Relaxed structures from a DFT study of the reaction O-Si(nPr)Cl2* + H2O → O-Si(nPr)Cl(OH)* + HCl (co-reactant's ligand exchange; following O-H* + Si(nPr)Cl3 → O-Si(nPr)Cl2* + HCl; the grafted Si is bonded to one O of the surface) on α-cristobalite SiO2(101) with 4.9 single silanols per nm²

They can include metastable forms and reference structures, such as a clean host or a free molecule. Learned potentials proposed many of the starting structures, and made any amorphous part.

A slab (C3Cl2H24O65Si33), relaxed in r2SCAN+rVV10 with the first 40 atoms held:
127
Lattice="12.8567 0 0 -2.0524 12.6918 0 0 0 25" pbc="T T F"
H 7.08 2.814 6
H 3.353 5.987 6
H -0.375 9.16 6
H 8.755 12.333 6
H 1.73 0.184 6.474
H 10.859 3.357 6.474
H 7.132 6.53 6.474
H 3.405 9.703 6.474
O 5.86 1.102 7.332
O 2.133 4.275 7.332
O 11.262 7.448 7.332
O 7.535 10.621 7.332
Si 6.589 2.542 7.355
Si 2.862 5.715 7.355
Si -0.866 8.888 7.355
Si 8.264 12.061 7.355
Si 2.254 0.294 7.843
O 9.266 0.518 7.774
Si 11.383 3.467 7.843
O 5.539 3.691 7.774
Si 7.656 6.64 7.843
O 1.812 6.864 7.774
Si 3.929 9.813 7.843
O 10.942 10.037 7.774
O 0 2.816 7.898
O 9.129 5.989 7.898
O 5.402 9.162 7.898
O 1.675 12.335 7.898
Si 5.232 0.017 8.345
O 2.383 1.84 8.29
Si 1.505 3.19 8.345
O 11.512 5.013 8.29
Si 10.634 6.363 8.345
O 7.785 8.186 8.29
Si 6.907 9.536 8.345
O 4.058 11.358 8.29
O 7.806 2.577 8.414
O 4.078 5.75 8.414
O 0.351 8.923 8.414
O 9.48 12.096 8.414
Si 9.101 1.719 8.844
Si 5.381 4.893 8.846
O 10.409 2.67 8.864
O 6.679 5.851 8.863
Si 1.651 8.063 8.855
O 2.95 9.022 8.865
Si 10.775 11.24 8.855
O -0.77 12.186 8.866
O 5.258 0.611 9.848
O 1.565 3.805 9.837
O 10.676 7.009 9.822
O 6.914 10.195 9.817
O 8.852 1.145 10.326
O 5.213 4.295 10.334
O 1.472 7.475 10.352
O 10.543 10.704 10.363
O 0.119 2.11 11.216
O 9.244 5.33 11.228
O 5.47 8.537 11.235
Si 4.635 0.398 11.319
Si 0.9 3.524 11.277
Si 10.027 6.745 11.271
Si 6.262 9.949 11.268
O 1.756 11.695 11.346
O 3.644 1.631 11.641
O -0.125 4.73 11.603
O 9.01 7.944 11.625
O 5.254 11.15 11.647
Si 9.408 1.342 11.83
Si 5.725 4.541 11.849
O 10.867 0.669 11.936
Si 1.954 7.659 11.888
Si 11.039 10.874 11.894
O -0.347 10.224 12.039
O 7.186 3.908 12.106
O 3.438 7.078 12.126
O 9.582 2.905 12.206
O 5.848 6.112 12.178
Si 12.366 1.107 12.343
O 2.023 9.227 12.277
O 2.039 3.528 12.434
Si 8.737 4.271 12.352
O 11.198 6.741 12.39
Si 4.988 7.466 12.357
O 7.449 9.949 12.363
Si 1.182 10.595 12.374
O -1.689 12.418 12.36
O 5.786 0.402 12.453
Si -0.352 5.852 12.747
O 8.381 0.615 12.832
Si 3.424 2.771 12.767
O 4.663 3.803 12.818
O 0.923 6.846 12.837
Si 8.745 9.077 12.752
Si 5.091 12.271 12.813
O 10.028 10.058 12.862
O 12.415 1.903 13.751
O 8.958 4.929 13.827
O 5.214 8.088 13.837
O 1.321 11.196 13.878
H 6.129 8.174 14.137
H -0.451 4.169 14.2
H 9.862 4.883 14.167
O -0.686 5.107 14.158
O 8.348 8.374 14.166
O 3.255 2.097 14.25
O 5.017 11.63 14.288
H 8.773 7.54 14.392
H -0.737 8.907 14.395
H 4.591 10.778 14.434
H 0.029 1.481 14.511
H 4.033 1.647 14.601
H 1.931 1.256 15.152
Si 1.433 10.768 15.435
O 1.139 0.834 15.541
H 0.296 8.037 15.512
C -0.535 8.746 15.459
H 10.835 7.183 15.649
Cl 2.924 9.368 15.616
H 10.233 8.804 16.048
H -0.916 10.831 15.978
C 11.092 8.135 16.12
C -0.133 10.077 16.114
H 1.158 1.068 16.473
Cl 2.08 12.426 16.47
H 11.279 7.936 17.177
H -0.004 9.944 17.194

A slab (C3ClH23O65Si33), relaxed in r2SCAN+rVV10 with the first 40 atoms held:
125
Lattice="12.8567 0 0 -2.0524 12.6918 0 0 0 25" pbc="T T F"
H 7.08 2.814 6
H 3.353 5.987 6
H -0.375 9.16 6
H 8.755 12.333 6
H 1.73 0.184 6.474
H 10.859 3.357 6.474
H 7.132 6.53 6.474
H 3.405 9.703 6.474
O 5.86 1.102 7.332
O 2.133 4.275 7.332
O 11.262 7.448 7.332
O 7.535 10.621 7.332
Si 6.589 2.542 7.355
Si 2.862 5.715 7.355
Si -0.866 8.888 7.355
Si 8.264 12.061 7.355
Si 2.254 0.295 7.843
O 9.267 0.518 7.774
Si 11.383 3.467 7.843
O 5.539 3.691 7.774
Si 7.656 6.64 7.843
O 1.812 6.864 7.774
Si 3.929 9.813 7.843
O 10.941 10.037 7.774
O 0 2.816 7.898
O 9.129 5.989 7.898
O 5.402 9.162 7.898
O 1.675 12.335 7.898
Si 5.232 0.017 8.345
O 2.383 1.84 8.29
Si 1.505 3.19 8.345
O 11.512 5.013 8.29
Si 10.634 6.363 8.345
O 7.785 8.186 8.29
Si 6.907 9.536 8.345
O 4.058 11.358 8.29
O 7.806 2.577 8.414
O 4.078 5.75 8.414
O 0.351 8.923 8.414
O 9.481 12.096 8.414
Si 10.774 11.237 8.845
Si 9.109 1.721 8.851
O 10.409 2.678 8.863
Si 5.378 4.893 8.853
O 6.681 5.848 8.863
Si 1.649 8.064 8.855
O 2.952 9.021 8.864
O -0.773 12.185 8.868
O 5.245 0.637 9.837
O 1.537 3.82 9.829
O 10.68 7.011 9.818
O 6.915 10.176 9.828
O 10.502 10.654 10.324
O 8.948 1.153 10.355
O 5.196 4.321 10.354
O 1.461 7.489 10.354
O 0.15 2.105 11.248
O 9.243 5.306 11.193
O 5.492 8.49 11.241
Si 4.611 0.389 11.299
Si 0.896 3.543 11.28
Si 10.013 6.729 11.252
Si 6.28 9.904 11.283
O 1.774 11.663 11.285
O -0.147 4.727 11.63
O 8.973 7.912 11.594
O 3.602 1.593 11.666
O 5.265 11.097 11.681
Si 11.05 10.803 11.835
Si 9.446 1.361 11.883
Si 5.693 4.521 11.884
Si 1.941 7.671 11.892
O -0.337 10.146 11.916
O 10.913 0.741 12.133
O 7.171 3.912 12.103
O 3.419 7.069 12.114
O 9.559 2.923 12.276
O 5.805 6.083 12.276
O 2.04 9.232 12.3
Si 1.161 10.582 12.323
O -1.646 12.354 12.259
O 5.794 0.405 12.402
Si 12.472 1.066 12.38
O 2.055 3.577 12.406
Si 8.714 4.295 12.35
O 11.169 6.74 12.382
Si 4.96 7.455 12.378
O 7.457 9.908 12.392
Si 8.763 9.027 12.75
O 8.388 0.589 12.826
Si 3.384 2.738 12.798
O 4.663 3.729 12.843
Si -0.374 5.873 12.755
O 0.902 6.863 12.833
O 10.043 10.014 12.827
Si 5.082 12.271 12.778
O 8.923 5.024 13.797
O 5.144 8.149 13.839
O 1.165 11.245 13.786
O -0.14 1.724 13.851
H 0.776 1.718 14.166
O 3.046 2.092 14.244
H 9.818 4.968 14.162
O -0.738 5.18 14.184
H 8.698 7.364 14.241
H 6.037 8.147 14.205
O 8.445 8.292 14.167
O 4.878 11.674 14.28
H -0.337 4.326 14.378
H 4.749 10.725 14.395
H 3.687 1.503 14.684
H -1.482 11.346 14.856
H -0.3 9.145 15.022
H 3.426 12.597 15.205
Si 1.549 11.434 15.349
H 10.857 8.966 15.445
O 4.562 0.062 15.495
C -1.063 9.433 15.751
C -1.221 10.946 15.839
Cl 2.641 9.775 15.906
H 1.899 0.062 16.402
C 0.027 11.673 16.362
H 10.792 11.185 16.493
H -0.769 9.01 16.714
H 0.248 11.368 17.39

A slab (C3ClH23O65Si33), relaxed in r2SCAN+rVV10 with the first 40 atoms held:
125
Lattice="12.8567 0 0 -2.0524 12.6918 0 0 0 25" pbc="T T F"
H 7.08 2.814 6
H 3.353 5.987 6
H -0.375 9.16 6
H 8.755 12.333 6
H 1.73 0.184 6.474
H 10.859 3.357 6.474
H 7.132 6.53 6.474
H 3.405 9.703 6.474
O 5.86 1.102 7.332
O 2.133 4.275 7.332
O 11.262 7.448 7.332
O 7.535 10.621 7.332
Si 6.589 2.542 7.355
Si 2.862 5.715 7.355
Si -0.866 8.888 7.355
Si 8.264 12.061 7.355
Si 2.254 0.295 7.843
O 9.267 0.518 7.774
Si 11.383 3.467 7.843
O 5.539 3.691 7.774
Si 7.656 6.64 7.843
O 1.812 6.864 7.774
Si 3.929 9.813 7.843
O 10.941 10.037 7.774
O 0 2.816 7.898
O 9.129 5.989 7.898
O 5.402 9.162 7.898
O 1.675 12.335 7.898
Si 5.232 0.017 8.345
O 2.383 1.84 8.29
Si 1.505 3.19 8.345
O 11.512 5.013 8.29
Si 10.634 6.363 8.345
O 7.785 8.186 8.29
Si 6.907 9.536 8.345
O 4.058 11.358 8.29
O 7.806 2.577 8.414
O 4.078 5.75 8.414
O 0.351 8.923 8.414
O 9.481 12.096 8.414
Si 10.774 11.238 8.846
Si 9.109 1.721 8.852
O 10.409 2.678 8.863
Si 5.379 4.893 8.853
O 6.681 5.848 8.863
Si 1.65 8.063 8.854
O 2.951 9.021 8.864
O -0.773 12.186 8.867
O 5.244 0.642 9.834
O 1.536 3.821 9.828
O 10.675 7.009 9.819
O 6.917 10.178 9.828
O 1.46 7.481 10.349
O 10.51 10.661 10.329
O 8.948 1.15 10.356
O 5.197 4.325 10.355
O 0.15 2.101 11.245
O 9.244 5.303 11.2
O 5.497 8.487 11.237
Si 4.61 0.392 11.296
Si 0.892 3.542 11.276
Si 10.012 6.728 11.256
Si 6.281 9.903 11.282
O 1.779 11.662 11.275
O -0.154 4.723 11.626
O 8.973 7.91 11.604
O 3.599 1.593 11.669
O 5.261 11.092 11.679
Si 11.056 10.809 11.841
Si 9.442 1.354 11.886
Si 5.694 4.523 11.886
Si 1.943 7.663 11.885
O -0.331 10.154 11.928
O 10.912 0.738 12.137
O 7.17 3.912 12.107
O 3.422 7.063 12.106
O 9.553 2.916 12.279
O 5.808 6.085 12.283
O 2.046 9.226 12.285
Si 1.175 10.58 12.319
O -1.645 12.358 12.275
O 5.796 0.412 12.397
Si 12.47 1.069 12.382
O 2.052 3.58 12.401
Si 8.714 4.291 12.356
O 11.172 6.742 12.382
Si 4.96 7.456 12.375
O 7.457 9.911 12.391
O 8.388 0.574 12.829
Si 3.381 2.743 12.796
O 4.66 3.732 12.842
Si -0.373 5.869 12.752
O 0.906 6.855 12.828
Si 8.763 9.032 12.754
O 10.046 10.016 12.827
Si 5.073 12.265 12.777
O -0.144 1.741 13.848
O 8.925 5.014 13.805
O 5.138 8.159 13.833
O 1.215 11.241 13.778
H 0.776 1.762 14.15
O 3.035 2.107 14.243
H 9.82 4.957 14.167
O -0.736 5.177 14.181
H 6.028 8.142 14.208
O 8.439 8.31 14.176
H 8.718 7.391 14.272
O 4.839 11.658 14.273
H -0.338 4.322 14.374
H 4.785 10.701 14.38
H 3.678 1.528 14.696
H -1.184 10.494 14.851
H 3.391 12.606 15.223
Si 1.479 11.502 15.354
O 4.531 0.098 15.508
H 1.575 0.109 15.782
H 9.971 12.079 15.755
C -1.182 10.755 15.913
Cl 2.42 9.828 16.09
H 9.543 10.402 16.108
C -0.128 11.839 16.181
C 10.271 11.189 16.313
H -0.904 9.841 16.447
H 0.015 11.99 17.254
H 10.222 11.431 17.377

A slab (C3ClH23O65Si33), relaxed in r2SCAN+rVV10 with the first 40 atoms held:
125
Lattice="12.8567 0 0 -2.0524 12.6918 0 0 0 25" pbc="T T F"
H 7.08 2.814 6
H 3.353 5.987 6
H -0.375 9.16 6
H 8.755 12.333 6
H 1.73 0.184 6.474
H 10.859 3.357 6.474
H 7.132 6.53 6.474
H 3.405 9.703 6.474
O 5.86 1.102 7.332
O 2.133 4.275 7.332
O 11.262 7.448 7.332
O 7.535 10.621 7.332
Si 6.589 2.542 7.355
Si 2.862 5.715 7.355
Si -0.866 8.888 7.355
Si 8.264 12.061 7.355
Si 2.254 0.295 7.843
O 9.267 0.518 7.774
Si 11.383 3.467 7.843
O 5.539 3.691 7.774
Si 7.656 6.64 7.843
O 1.812 6.864 7.774
Si 3.929 9.813 7.843
O 10.941 10.037 7.774
O 0 2.816 7.898
O 9.129 5.989 7.898
O 5.402 9.162 7.898
O 1.675 12.335 7.898
Si 5.232 0.017 8.345
O 2.383 1.84 8.29
Si 1.505 3.19 8.345
O 11.512 5.013 8.29
Si 10.634 6.363 8.345
O 7.785 8.186 8.29
Si 6.907 9.536 8.345
O 4.058 11.358 8.29
O 7.806 2.577 8.414
O 4.078 5.75 8.414
O 0.351 8.923 8.414
O 9.481 12.096 8.414
Si 9.108 1.722 8.848
Si 10.774 11.238 8.847
O 10.409 2.677 8.864
Si 5.378 4.892 8.853
O 6.68 5.848 8.863
Si 1.65 8.063 8.855
O 2.951 9.022 8.864
O -0.772 12.184 8.868
O 5.238 0.623 9.842
O 1.55 3.829 9.824
O 10.679 7.011 9.818
O 6.914 10.181 9.826
O 8.934 1.153 10.35
O 10.504 10.671 10.334
O 5.2 4.316 10.352
O 1.466 7.478 10.351
O 0.171 2.098 11.216
O 9.235 5.32 11.2
O 5.496 8.502 11.245
Si 4.621 0.396 11.315
Si 0.906 3.542 11.269
Si 10.019 6.736 11.256
Si 6.285 9.915 11.285
O 1.787 11.67 11.352
O -0.152 4.714 11.615
O 8.992 7.928 11.606
O 3.614 1.605 11.67
O 5.272 11.109 11.688
Si 11.056 10.818 11.845
Si 9.451 1.367 11.87
Si 5.7 4.523 11.88
Si 1.949 7.654 11.889
O -0.333 10.157 11.917
O 10.92 0.743 12.09
O 7.175 3.907 12.105
O 3.431 7.063 12.112
O 9.57 2.929 12.258
O 5.822 6.088 12.258
O 2.04 9.215 12.295
O -1.64 12.368 12.281
O 5.816 0.433 12.405
Si 12.472 1.081 12.356
O 2.057 3.581 12.402
Si 8.717 4.296 12.35
O 11.18 6.735 12.381
Si 4.971 7.455 12.375
O 7.466 9.923 12.387
Si 1.163 10.564 12.355
Si -0.369 5.855 12.747
O 8.409 0.596 12.83
Si 3.389 2.749 12.8
O 4.664 3.745 12.845
O 0.913 6.838 12.827
Si 8.77 9.045 12.758
O 10.052 10.032 12.844
Si 5.096 12.287 12.782
O -0.177 1.787 13.812
O 8.931 5.007 13.804
O 5.162 8.135 13.841
O 1.146 11.155 13.849
H 0.718 1.737 14.177
O 3.051 2.105 14.245
H 9.828 4.953 14.161
O -0.728 5.148 14.17
H 6.061 8.139 14.195
O 8.432 8.317 14.173
H -0.373 4.264 14.32
H 8.722 7.403 14.275
O 4.883 11.7 14.287
H 4.771 10.75 14.414
H 3.668 1.487 14.677
H -1.184 12.181 14.955
H 3.405 12.601 15.199
Si 1.603 11.338 15.393
O 4.54 0.021 15.508
Cl 2.794 9.729 15.886
H 1.496 0.712 16.047
C -0.954 12.384 16.005
H 11.923 0.303 16.448
H -0.293 10.387 16.514
C 0.123 11.401 16.482
H 10.202 11.293 16.777
C 10.622 12.3 16.825
H 0.437 11.632 17.505
H 10.809 12.535 17.874

A slab (C3ClH23O65Si33), relaxed in r2SCAN+rVV10 with the first 40 atoms held:
125
Lattice="12.8567 0 0 -2.0524 12.6918 0 0 0 25" pbc="T T F"
H 7.08 2.814 6
H 3.353 5.987 6
H -0.375 9.16 6
H 8.755 12.333 6
H 1.73 0.184 6.474
H 10.859 3.357 6.474
H 7.132 6.53 6.474
H 3.405 9.703 6.474
O 5.86 1.102 7.332
O 2.133 4.275 7.332
O 11.262 7.448 7.332
O 7.535 10.621 7.332
Si 6.589 2.542 7.355
Si 2.862 5.715 7.355
Si -0.866 8.888 7.355
Si 8.264 12.061 7.355
Si 2.254 0.294 7.843
O 9.266 0.518 7.774
Si 11.383 3.467 7.843
O 5.539 3.691 7.774
Si 7.656 6.64 7.843
O 1.812 6.864 7.774
Si 3.929 9.813 7.843
O 10.942 10.037 7.774
O 0 2.816 7.898
O 9.129 5.989 7.898
O 5.402 9.162 7.898
O 1.675 12.335 7.898
Si 5.232 0.017 8.345
O 2.383 1.84 8.29
Si 1.505 3.19 8.345
O 11.512 5.013 8.29
Si 10.634 6.363 8.345
O 7.785 8.186 8.29
Si 6.907 9.536 8.345
O 4.058 11.358 8.29
O 7.806 2.577 8.414
O 4.078 5.75 8.414
O 0.351 8.923 8.414
O 9.48 12.096 8.414
Si 10.774 11.237 8.845
Si 9.109 1.719 8.853
O 10.408 2.677 8.863
Si 5.379 4.893 8.854
O 6.68 5.849 8.863
Si 1.651 8.065 8.853
O 2.952 9.022 8.865
O -0.774 12.186 8.868
O 5.247 0.646 9.833
O 1.53 3.819 9.831
O 10.672 7.011 9.819
O 6.916 10.182 9.826
O 1.466 7.484 10.35
O 10.508 10.65 10.323
O 8.949 1.141 10.353
O 5.2 4.323 10.355
O 9.246 5.306 11.207
O 5.51 8.487 11.241
Si 4.613 0.396 11.294
O 0.143 2.113 11.264
Si 0.893 3.549 11.285
Si 10.012 6.731 11.257
Si 6.286 9.907 11.282
O 1.779 11.668 11.267
O -0.141 4.739 11.641
O 8.973 7.913 11.61
O 3.601 1.596 11.666
O 5.261 11.09 11.683
Si 11.063 10.804 11.83
Si 9.448 1.348 11.882
Si 5.7 4.52 11.885
Si 1.955 7.675 11.883
O -0.324 10.146 11.911
O 10.914 0.725 12.136
O 7.176 3.908 12.107
O 3.432 7.07 12.107
O -1.633 12.355 12.248
O 9.562 2.91 12.266
O 5.814 6.082 12.28
O 2.061 9.239 12.275
Si 1.176 10.585 12.309
O 5.796 0.412 12.397
Si 12.471 1.059 12.385
O 2.059 3.584 12.405
Si 8.721 4.283 12.357
O 11.174 6.751 12.381
Si 4.972 7.455 12.377
O 7.466 9.924 12.387
O 8.39 0.576 12.827
Si 3.386 2.743 12.797
O 4.666 3.73 12.842
Si -0.366 5.893 12.757
O 0.915 6.876 12.829
Si 8.767 9.041 12.754
O 10.057 10.017 12.825
Si 5.075 12.267 12.777
O 8.936 4.991 13.811
O 5.154 8.154 13.837
O 1.203 11.248 13.768
O -0.143 1.693 13.865
H 0.778 1.73 14.158
O 3.044 2.105 14.244
H 9.832 4.93 14.171
O -0.738 5.228 14.196
H 6.048 8.144 14.203
O 8.431 8.332 14.18
H 8.751 7.432 14.31
O 4.842 11.665 14.276
H 4.782 10.709 14.387
H -0.238 4.459 14.486
H 3.687 1.522 14.693
H -1.201 10.494 14.868
H 3.399 12.594 15.211
Si 1.489 11.488 15.343
O 4.54 0.085 15.502
H 1.579 0.073 15.833
C -1.152 10.709 15.939
H 9.973 12.008 15.921
Cl 2.45 9.807 16.041
H 9.591 10.31 16.221
C -0.104 11.799 16.204
H -0.835 9.778 16.419
C 10.315 11.1 16.425
H 0.062 11.93 17.277
H 10.314 11.294 17.5

A slab (C3ClH23O65Si33), relaxed in r2SCAN+rVV10 with the first 40 atoms held:
125
Lattice="12.8567 0 0 -2.0524 12.6918 0 0 0 25" pbc="T T F"
H 7.08 2.814 6
H 3.353 5.987 6
H -0.375 9.16 6
H 8.755 12.333 6
H 1.73 0.184 6.474
H 10.859 3.357 6.474
H 7.132 6.53 6.474
H 3.405 9.703 6.474
O 5.86 1.102 7.332
O 2.133 4.275 7.332
O 11.262 7.448 7.332
O 7.535 10.621 7.332
Si 6.589 2.542 7.355
Si 2.862 5.715 7.355
Si -0.866 8.888 7.355
Si 8.264 12.061 7.355
Si 2.254 0.295 7.843
O 9.267 0.518 7.774
Si 11.383 3.467 7.843
O 5.539 3.691 7.774
Si 7.656 6.64 7.843
O 1.812 6.864 7.774
Si 3.929 9.813 7.843
O 10.941 10.037 7.774
O 0 2.816 7.898
O 9.129 5.989 7.898
O 5.402 9.162 7.898
O 1.675 12.335 7.898
Si 5.232 0.017 8.345
O 2.383 1.84 8.29
Si 1.505 3.19 8.345
O 11.512 5.013 8.29
Si 10.634 6.363 8.345
O 7.785 8.186 8.29
Si 6.907 9.536 8.345
O 4.058 11.358 8.29
O 7.806 2.577 8.414
O 4.078 5.75 8.414
O 0.351 8.923 8.414
O 9.481 12.096 8.414
Si 9.107 1.72 8.848
Si 10.774 11.236 8.845
O 10.41 2.675 8.863
Si 5.38 4.892 8.851
O 6.68 5.849 8.863
Si 1.649 8.065 8.852
O 2.953 9.02 8.865
O -0.776 12.188 8.868
O 5.256 0.66 9.826
O 1.535 3.801 9.84
O 10.684 7.019 9.816
O 6.909 10.164 9.833
O 8.93 1.139 10.342
O 5.211 4.308 10.348
O 1.451 7.492 10.35
O 10.516 10.645 10.324
O 9.291 5.303 11.203
O 1.823 11.656 11.243
Si 4.639 0.394 11.291
O 0.153 2.133 11.335
Si 0.923 3.556 11.307
Si 10.036 6.738 11.259
Si 6.316 9.937 11.317
O 5.541 8.518 11.35
O 8.989 7.907 11.624
O 3.601 1.579 11.667
O -0.103 4.75 11.657
O 5.319 11.142 11.7
Si 11.091 10.784 11.826
Si 9.458 1.338 11.858
Si 5.744 4.514 11.865
Si 1.976 7.672 11.872
O -0.286 10.146 11.878
O 3.444 7.034 12.045
O 10.919 0.673 12.056
O 7.221 3.9 12.071
O 9.621 2.902 12.233
Si 8.765 4.267 12.338
O 5.839 6.074 12.254
O 2.088 9.231 12.29
Si 1.21 10.584 12.288
O -1.623 12.337 12.255
O 5.811 0.43 12.399
Si 12.46 1.025 12.372
O 2.102 3.586 12.416
O 11.203 6.761 12.38
Si 4.968 7.429 12.407
O 7.53 9.961 12.385
O 8.411 0.613 12.839
Si 3.44 2.747 12.778
O 4.726 3.71 12.832
Si -0.339 5.908 12.765
O 0.944 6.886 12.843
Si 8.8 9.041 12.767
O 10.113 9.989 12.837
Si 5.092 12.293 12.819
O 1.215 11.284 13.734
O 8.961 4.955 13.803
O -0.14 1.664 13.86
O 5.004 7.994 13.922
H 9.859 4.928 14.16
O -0.706 5.241 14.208
O 8.462 8.346 14.194
O 3.274 2.11 14.277
H 8.679 7.413 14.292
H 5.834 8.329 14.275
O 4.89 11.632 14.273
H 2.381 1.817 14.496
H -0.198 4.471 14.48
H 12.613 1.059 14.601
H 4.227 12.054 14.846
H 0.746 8.702 14.866
H 4.395 0.84 15.167
Si 1.511 11.478 15.311
H 3.036 9.674 15.538
O 2.607 12.667 15.533
H 2.605 7.203 15.602
C 1.113 8.742 15.897
H 1.029 6.587 16.119
C 2.098 9.909 16.061
Cl -0.301 12.127 16.101
C 1.745 7.401 16.246
H 0.234 8.918 16.525
H 2.359 10.055 17.113
H 2.094 7.391 17.281
